Relaxed structures: P42/mnm NiF2(110) on C2/m In2Si2O7(010)

3 cells of NiF2(110) on 2 of In2Si2O7(010), with [1-1-1] along [101]; the film is strained by +2.7% and −1.0% in the plane and −0.5% along its normal. The learned potential PET-MAD placed the film on the substrate, for up to three pairs of terminations. DFT then relaxed up to 6 Å on each side of the interface, with the rest of the substrate held and the rest of the film rigid, and the same atoms of each slab alone.

The interface (72 F, 20 In, 36 Ni, 70 O and 20 Si atoms), relaxed in r2SCAN+rVV10:
218
Lattice="3.2356 6.4791 0 -6.1727 6.4791 0 0 0 53.76" pbc="T T F"
O 0.711 1.803 6.721
O -2.183 4.679 6.718
O -0.757 8.283 6.721
O -3.651 11.158 6.718
In -0.737 3.241 6.83
In -2.205 9.721 6.83
O -3.821 6.48 7.822
O 0.883 6.48 7.822
Si -3.026 5.078 8.069
Si 1.678 5.078 8.069
Si -4.616 7.881 8.07
Si 0.088 7.881 8.07
O -1.916 2.439 8.345
O 0.444 4.042 8.345
O -3.385 8.919 8.345
O -1.024 10.521 8.345
O 0.632 1.422 9.424
O -2.104 5.057 9.425
O -0.836 7.901 9.424
O -3.572 11.536 9.425
In -0.736 3.241 9.92
In -2.205 9.72 9.92
In -0.001 0.001 10.836
In -1.469 6.48 10.836
O -1.404 1.713 11.19
O -0.067 4.766 11.191
O -2.873 8.192 11.19
O -1.535 11.245 11.191
O -3.086 3.24 12.519
O 1.618 3.24 12.519
Si -3.831 4.668 12.519
Si 0.873 4.668 12.519
O -2.637 5.768 12.519
O 2.067 5.768 12.519
O -5.004 7.191 12.519
O -0.3 7.191 12.519
Si -3.81 8.29 12.519
Si 0.894 8.29 12.519
O -1.419 1.716 13.865
O -0.05 4.764 13.865
O -2.888 8.195 13.865
O -1.518 11.243 13.865
In 0 0 14.179
In -1.469 6.479 14.179
In -0.734 3.24 15.169
In -2.203 9.719 15.169
O 0.685 1.524 15.483
O -2.153 4.955 15.483
O -0.784 8.003 15.483
O -3.622 11.434 15.483
O -1.903 2.528 16.829
O 0.434 3.951 16.829
Si -3.075 5.051 16.829
Si 1.629 5.051 16.829
O -3.821 6.479 16.829
O 0.883 6.479 16.829
Si -4.566 7.908 16.829
Si 0.138 7.908 16.829
O -3.371 9.007 16.829
O -1.034 10.43 16.829
O 0.685 1.524 18.175
O -2.153 4.955 18.175
O -0.784 8.003 18.175
O -3.622 11.434 18.175
In -0.734 3.24 18.489
In -2.203 9.719 18.489
In 0 0 19.479
In -1.469 6.479 19.479
O -1.419 1.716 19.793
O -0.05 4.764 19.793
O -2.888 8.195 19.793
O -1.518 11.243 19.793
O -3.086 3.24 21.139
O 1.618 3.24 21.139
Si -3.831 4.668 21.139
Si 0.873 4.668 21.139
O -2.637 5.768 21.139
O 2.067 5.768 21.139
O -5.004 7.191 21.139
O -0.3 7.191 21.139
Si -3.81 8.29 21.139
Si 0.894 8.29 21.139
O -1.377 1.728 22.453
O -0.068 4.777 22.476
O -2.894 8.206 22.484
O -1.506 11.257 22.483
In -1.499 6.49 22.808
In 3.229 6.475 22.822
In -0.708 3.257 23.74
In -2.134 9.719 23.763
O -0.67 8.02 23.962
O 0.639 1.492 24.17
O -3.48 11.461 24.232
O -2.127 5.156 24.316
O -1.959 2.597 25.297
O -3.411 8.993 25.33
O 0.436 4.126 25.364
Si 0.162 7.871 25.376
O 1.124 6.575 25.506
Si -4.644 7.948 25.539
O -1.042 10.537 25.456
Si 1.744 5.09 25.565
Si -3.084 5.167 25.647
O -3.922 6.537 25.827
O -0.87 7.904 26.579
O 0.58 1.826 26.819
In -0.842 3.408 26.839
In -2.147 9.512 26.902
O -3.672 11.258 27.018
O -2.275 4.878 27.064
F -3.573 8.607 28.274
F -1.314 2.051 28.398
F -1.025 9.094 28.696
Ni 0.71 1.887 28.789
F 0.383 3.991 28.848
Ni 2.089 5.272 28.977
F -5.622 6.452 29.092
F 0.464 6.496 29.227
Ni -1.109 5.324 29.486
Ni -4.146 5.261 29.616
F -2.625 6.568 29.598
Ni 0.563 8.492 29.735
F -2.599 10.609 29.655
F -2.581 4.06 29.811
Ni -2.551 8.577 29.885
F -4.317 8.454 30.733
F -1.129 1.861 30.865
F -0.959 8.302 30.982
F 2.005 5.301 31.387
F -4.244 5.331 31.53
F -1.037 5.317 31.461
Ni 0.501 5.269 32.743
Ni -4.228 8.493 32.748
F -2.629 9.763 32.685
Ni -2.624 11.745 32.74
Ni -1.141 2.006 32.783
F -2.709 3.302 32.772
F 0.425 3.3 32.761
Ni -2.657 5.269 32.797
F -5.761 7.215 32.844
F -2.651 7.234 32.793
F 0.515 7.226 32.891
Ni -1.042 8.488 32.868
F -4.245 5.262 34.058
F -1.109 5.262 34.058
F 2.027 5.262 34.058
F -1.159 2.023 34.754
F -4.196 8.502 34.754
F -1.06 8.502 34.754
Ni 0.409 2.023 36.031
F -2.689 3.99 36.031
F 0.447 3.99 36.031
Ni -4.246 5.262 36.031
Ni -1.11 5.262 36.031
Ni 2.026 5.262 36.031
F -5.802 6.535 36.031
F -2.666 6.535 36.031
F 0.47 6.535 36.031
Ni -2.628 8.502 36.031
Ni 0.508 8.502 36.031
F -2.59 10.469 36.031
F -1.159 2.023 37.308
F -4.196 8.502 37.308
F -1.06 8.502 37.308
F -4.245 5.262 38.004
F -1.109 5.262 38.004
F 2.027 5.262 38.004
Ni -1.159 2.023 39.281
F -2.716 3.296 39.281
F 0.42 3.296 39.281
Ni -2.678 5.262 39.281
Ni 0.459 5.262 39.281
F -5.775 7.229 39.281
F -2.639 7.229 39.281
F 0.497 7.229 39.281
Ni -4.196 8.502 39.281
Ni -1.06 8.502 39.281
F -2.616 9.775 39.281
Ni -2.578 11.742 39.281
F -4.245 5.262 40.557
F -1.109 5.262 40.557
F 2.027 5.262 40.557
F -1.159 2.023 41.254
F -4.196 8.502 41.254
F -1.06 8.502 41.254
Ni 0.409 2.026 42.48
F -2.691 3.987 42.523
F 0.445 3.987 42.523
F -5.802 6.543 42.526
F -2.666 6.543 42.526
F 0.47 6.543 42.526
Ni -2.628 8.505 42.48
Ni 0.508 8.505 42.48
F -2.591 10.466 42.523
Ni -4.247 5.263 42.558
Ni -1.111 5.263 42.558
Ni 2.025 5.263 42.558
F -1.159 2.026 43.76
F -4.196 8.505 43.76
F -1.06 8.505 43.76
F -4.247 5.262 44.518
F -1.111 5.262 44.518
F 2.025 5.262 44.518
Ni -1.159 2.023 45.664
Ni -4.196 8.502 45.664
Ni -1.06 8.502 45.664
F 0.396 0.806 45.864
F -2.715 3.238 45.867
F 0.421 3.238 45.867
Ni -2.68 5.261 45.919
Ni 0.456 5.261 45.919
F -2.64 7.285 45.864
F 0.496 7.285 45.864
F -2.615 9.717 45.867
Ni -2.58 11.74 45.919
F -4.249 5.26 47.034
F -1.113 5.26 47.034
F 2.023 5.26 47.034

The strained slab of P42/mnm NiF2(110) alone (72 F and 36 Ni atoms), relaxed in r2SCAN+rVV10:
108
Lattice="3.2356 6.4791 0 -6.1727 6.4791 0 0 0 32" pbc="T T F"
F -1.222 2.007 6.642
F -4.265 8.482 6.638
F -1.119 8.486 6.639
Ni 0.344 2.002 7.798
F -2.754 4.025 7.819
F 0.381 4.026 7.816
F -5.874 6.456 7.81
F -2.736 6.453 7.806
F 0.402 6.454 7.804
Ni -2.692 8.48 7.793
Ni 0.445 8.48 7.797
F -2.651 10.505 7.814
Ni -4.313 5.241 7.94
Ni -1.177 5.24 7.937
Ni 1.96 5.237 7.936
F -1.224 1.997 9.153
F -4.26 8.481 9.153
F -1.121 8.474 9.152
F -4.311 5.241 9.876
F -1.174 5.24 9.872
F 1.963 5.238 9.872
F 0.337 0.723 11.131
Ni -1.224 1.999 11.111
F -2.784 3.278 11.128
F 0.352 3.276 11.132
Ni -2.742 5.242 11.149
Ni 0.394 5.24 11.149
F -2.701 7.205 11.132
F 0.434 7.204 11.133
Ni -4.26 8.48 11.111
Ni -1.125 8.479 11.111
F -2.683 9.756 11.134
Ni -2.643 11.718 11.15
F -4.31 5.24 12.403
F -1.174 5.24 12.403
F 1.962 5.24 12.403
F -1.224 2.001 13.1
F -4.26 8.48 13.1
F -1.124 8.48 13.1
Ni 0.344 2.001 14.376
F -2.753 3.968 14.376
F 0.383 3.968 14.376
Ni -4.31 5.24 14.376
Ni -1.174 5.24 14.376
Ni 1.962 5.24 14.376
F -5.866 6.513 14.377
F -2.73 6.513 14.377
F 0.406 6.513 14.377
Ni -2.692 8.48 14.376
Ni 0.444 8.48 14.376
F -2.654 10.447 14.376
F -1.223 2.001 15.653
F -4.26 8.48 15.653
F -1.124 8.48 15.653
F -4.31 5.24 16.349
F -1.174 5.24 16.349
F 1.962 5.24 16.349
F 0.333 0.728 17.626
Ni -1.224 2.001 17.626
F -2.78 3.274 17.626
F 0.356 3.274 17.626
Ni -2.742 5.24 17.626
Ni 0.394 5.24 17.626
F -2.704 7.207 17.626
F 0.432 7.207 17.626
Ni -4.26 8.48 17.626
Ni -1.124 8.48 17.626
F -2.68 9.753 17.626
Ni -2.642 11.72 17.626
F -4.31 5.24 18.903
F -1.174 5.24 18.903
F 1.962 5.24 18.903
F -1.224 2.001 19.599
F -4.26 8.48 19.599
F -1.124 8.48 19.599
Ni 0.344 2.004 20.826
Ni -2.692 8.483 20.826
Ni 0.444 8.483 20.826
F -2.755 3.965 20.868
F 0.381 3.965 20.868
Ni -4.311 5.241 20.903
Ni -1.175 5.241 20.903
Ni 1.961 5.241 20.903
F -5.866 6.521 20.871
F -2.73 6.521 20.871
F 0.406 6.521 20.871
F -2.656 10.444 20.868
F -1.223 2.005 22.105
F -4.26 8.484 22.105
F -1.124 8.484 22.105
F -4.311 5.24 22.863
F -1.175 5.24 22.863
F 1.961 5.24 22.863
Ni -1.224 2.001 24.009
Ni -4.26 8.48 24.009
Ni -1.124 8.48 24.009
F 0.332 0.784 24.21
F -2.779 3.216 24.213
F 0.357 3.216 24.213
F -2.705 7.263 24.21
F 0.432 7.263 24.21
F -2.68 9.695 24.213
Ni -2.744 5.239 24.264
Ni 0.392 5.239 24.264
Ni -2.645 11.718 24.264
F -4.313 5.239 25.38
F -1.177 5.239 25.38
F 1.959 5.238 25.38
